Relaxed surfaces of Mo7Se8 (P-1)

Miller indices refer to the conventional cell with roughly a = 6.9 Å, b = 6.8 Å, c = 13.7 Å, alpha = 97.0°, beta = 95.2°, gamma = 93.4°. A slab's termination, or an adsorbate's site, needn't be the most stable one. Unless it was free, the lattice is the bulk crystal's, which may come from another functional.

A (100) slab (28 Mo and 32 Se atoms, net moment 7.9 μB), relaxed in RPBE with the first 42 atoms held:
60
Lattice="6.921 0 0 1.6795 13.714 0 0 0 27.786" pbc="T T F"
Se 2.64 10.676 6.371
Mo 3.87 8.58 6.542
Se 2.156 3.241 7.021
Se 6.214 8.951 7.232
Se 5.478 1.882 7.636
Mo 4.841 11.136 7.576
Se 3.056 6.481 7.812
Mo 4.341 4.214 7.899
Se 3.752 13.538 7.917
Se 7.093 12.16 8.394
Se 6.488 5.363 8.719
Mo 3.892 8.8 8.881
Mo 3.278 2.093 9.027
Mo 2.685 11.33 9.074
Mo 2.096 4.453 9.31
Mo 6.757 0.404 9.504
Mo 6.176 10.068 9.697
Mo 5.587 3.191 9.934
Mo 4.982 12.42 9.995
Mo 4.367 5.566 10.229
Se 1.773 9.141 10.218
Se 1.145 2.377 10.588
Se 5.244 7.99 10.855
Se 4.566 0.986 11.055
Mo 3.903 10.239 11.146
Se 2.779 12.628 11.35
Mo 3.383 3.365 11.456
Se 2.226 5.679 11.717
Se 6.151 11.257 11.996
Se 5.606 4.506 12.318
Mo 4.3 6.857 12.968
Se 2.995 9.208 13.617
Se 2.449 2.457 13.939
Se 6.374 8.035 14.219
Mo 5.217 10.349 14.479
Se 5.821 1.086 14.586
Mo 4.697 3.475 14.79
Se 4.035 12.728 14.88
Se 3.356 5.724 15.08
Se 7.455 11.337 15.347
Se 6.828 4.573 15.717
Mo 4.233 8.148 15.707
Mo 3.62 1.27 15.938
Mo 3.011 10.536 15.991
Mo 2.391 3.631 16.244
Mo 1.776 13.362 16.46
Mo 6.467 9.248 16.649
Mo 5.96 2.357 16.86
Mo 5.338 11.638 16.903
Mo 4.691 4.744 17.158
Se 2.096 8.36 17.216
Se 1.508 1.546 17.587
Se 5.4 7.25 17.942
Se 4.903 0.182 18.04
Mo 4.228 9.504 18.042
Mo 3.753 2.59 18.31
Se 3.114 11.854 18.271
Se 2.51 4.792 18.552
Se 6.388 10.46 18.94
Se 5.892 3.648 19.131

A (100) slab with N added as an adsorbate (28 Mo, 1 N and 32 Se atoms, net moment 7.4 μB), relaxed in RPBE with the first 45 atoms held:
61
Lattice="6.921 0 0 1.6795 13.714 0 0 0 27.786" pbc="T T F"
Se 5.9 3.651 6.152
Se 6.395 10.461 6.346
Se 2.525 4.803 6.731
Mo 3.758 2.598 6.971
Se 3.114 11.85 7.011
Mo 4.235 9.5 7.237
Se 4.903 0.187 7.25
Se 5.409 7.251 7.343
Se 1.511 1.557 7.701
Mo 4.706 4.753 8.126
Se 2.1 8.353 8.06
Mo 5.962 2.36 8.427
Mo 5.335 11.633 8.382
Mo 6.47 9.248 8.637
Mo 1.787 13.363 8.825
Mo 2.424 3.646 9.048
Mo 3.618 1.294 9.346
Mo 3.014 10.523 9.285
Se 6.828 4.573 9.569
Mo 4.233 8.148 9.579
Se 7.455 11.337 9.939
Se 3.356 5.724 10.206
Se 4.035 12.728 10.406
Mo 4.697 3.475 10.496
Se 5.821 1.086 10.7
Mo 5.217 10.349 10.807
Se 6.374 8.035 11.067
Se 2.449 2.457 11.347
Se 2.995 9.208 11.669
Mo 4.3 6.857 12.318
Se 5.606 4.506 12.968
Se 6.151 11.257 13.29
Se 2.226 5.679 13.569
Mo 3.383 3.365 13.83
Se 2.779 12.628 13.936
Mo 3.903 10.239 14.14
Se 4.566 0.986 14.231
Se 5.244 7.99 14.431
Se 1.145 2.377 14.698
Mo 4.367 5.566 15.057
Se 1.773 9.141 15.068
Mo 4.982 12.42 15.291
Mo 5.587 3.191 15.352
Mo 6.176 10.068 15.589
Mo 6.757 0.404 15.782
Mo 2.119 4.441 16.011
Mo 2.66 11.321 16.205
Mo 3.274 2.078 16.266
Mo 3.896 8.988 16.433
Se 6.499 5.359 16.562
Se 7.104 12.162 16.918
Mo 4.359 4.2 17.397
Se 3.179 6.52 17.382
Se 3.719 13.504 17.387
Se 5.486 1.868 17.645
Mo 4.857 11.101 17.7
Se 6.255 8.93 17.978
Se 2.193 3.229 18.29
Se 2.646 10.217 18.66
Mo 4.133 8.226 19.13
N 4.321 7.863 20.733

A (100) slab with N added as an adsorbate (28 Mo, 1 N and 32 Se atoms, net moment 7.6 μB), relaxed in RPBE with the first 45 atoms held:
61
Lattice="6.921 0 0 1.6795 13.714 0 0 0 27.786" pbc="T T F"
Se 5.9 3.651 6.152
Se 6.395 10.461 6.346
Se 2.525 4.803 6.731
Mo 3.758 2.598 6.971
Se 3.114 11.85 7.011
Mo 4.235 9.5 7.237
Se 4.903 0.187 7.25
Se 5.409 7.251 7.343
Se 1.511 1.557 7.701
Mo 4.706 4.753 8.126
Se 2.1 8.353 8.06
Mo 5.962 2.36 8.427
Mo 5.335 11.633 8.382
Mo 6.47 9.248 8.637
Mo 1.787 13.363 8.825
Mo 2.424 3.646 9.048
Mo 3.618 1.294 9.346
Mo 3.014 10.523 9.285
Se 6.828 4.573 9.569
Mo 4.233 8.148 9.579
Se 7.455 11.337 9.939
Se 3.356 5.724 10.206
Se 4.035 12.728 10.406
Mo 4.697 3.475 10.496
Se 5.821 1.086 10.7
Mo 5.217 10.349 10.807
Se 6.374 8.035 11.067
Se 2.449 2.457 11.347
Se 2.995 9.208 11.669
Mo 4.3 6.857 12.318
Se 5.606 4.506 12.968
Se 6.151 11.257 13.29
Se 2.226 5.679 13.569
Mo 3.383 3.365 13.83
Se 2.779 12.628 13.936
Mo 3.903 10.239 14.14
Se 4.566 0.986 14.231
Se 5.244 7.99 14.431
Se 1.145 2.377 14.698
Mo 4.367 5.566 15.057
Se 1.773 9.141 15.068
Mo 4.982 12.42 15.291
Mo 5.587 3.191 15.352
Mo 6.176 10.068 15.589
Mo 6.757 0.404 15.782
Mo 2.119 4.464 16.006
Mo 2.668 11.312 16.211
Mo 3.269 2.085 16.266
Mo 3.914 8.911 16.471
Se 6.495 5.361 16.572
Se 7.101 12.143 16.927
Mo 4.359 4.215 17.395
Se 3.147 6.492 17.39
Se 3.711 13.506 17.399
Se 5.48 1.869 17.643
Mo 4.865 11.104 17.739
Se 6.124 8.737 17.926
N 2.828 10.127 17.871
Se 2.191 3.252 18.29
Mo 3.875 9.198 19.114
Se 4.649 10.975 20.474

A (100) slab (28 Mo and 32 Se atoms, net moment 8 μB), relaxed in RPBE with the first 45 atoms held:
60
Lattice="6.921 0 0 1.6795 13.714 0 0 0 27.786" pbc="T T F"
Se 5.9 3.651 6.152
Se 6.395 10.461 6.346
Se 2.525 4.803 6.731
Mo 3.758 2.598 6.971
Se 3.114 11.85 7.011
Mo 4.235 9.5 7.237
Se 4.903 0.187 7.25
Se 5.409 7.251 7.343
Se 1.511 1.557 7.701
Mo 4.706 4.753 8.126
Se 2.1 8.353 8.06
Mo 5.962 2.36 8.427
Mo 5.335 11.633 8.382
Mo 6.47 9.248 8.637
Mo 1.787 13.363 8.825
Mo 2.424 3.646 9.048
Mo 3.618 1.294 9.346
Mo 3.014 10.523 9.285
Se 6.828 4.573 9.569
Mo 4.233 8.148 9.579
Se 7.455 11.337 9.939
Se 3.356 5.724 10.206
Se 4.035 12.728 10.406
Mo 4.697 3.475 10.496
Se 5.821 1.086 10.7
Mo 5.217 10.349 10.807
Se 6.374 8.035 11.067
Se 2.449 2.457 11.347
Se 2.995 9.208 11.669
Mo 4.3 6.857 12.318
Se 5.606 4.506 12.968
Se 6.151 11.257 13.29
Se 2.226 5.679 13.569
Mo 3.383 3.365 13.83
Se 2.779 12.628 13.936
Mo 3.903 10.239 14.14
Se 4.566 0.986 14.231
Se 5.244 7.99 14.431
Se 1.145 2.377 14.698
Mo 4.367 5.566 15.057
Se 1.773 9.141 15.068
Mo 4.982 12.42 15.291
Mo 5.587 3.191 15.352
Mo 6.176 10.068 15.589
Mo 6.757 0.404 15.782
Mo 2.097 4.453 15.996
Mo 2.673 11.319 16.228
Mo 3.279 2.093 16.262
Mo 3.892 8.797 16.406
Se 6.489 5.362 16.569
Se 7.089 12.16 16.896
Mo 4.346 4.212 17.391
Se 3.75 13.534 17.37
Se 3.061 6.478 17.48
Se 5.481 1.881 17.651
Mo 4.839 11.132 17.713
Se 6.212 8.946 18.052
Se 2.165 3.235 18.277
Mo 3.868 8.582 18.745
Se 2.642 10.676 18.926
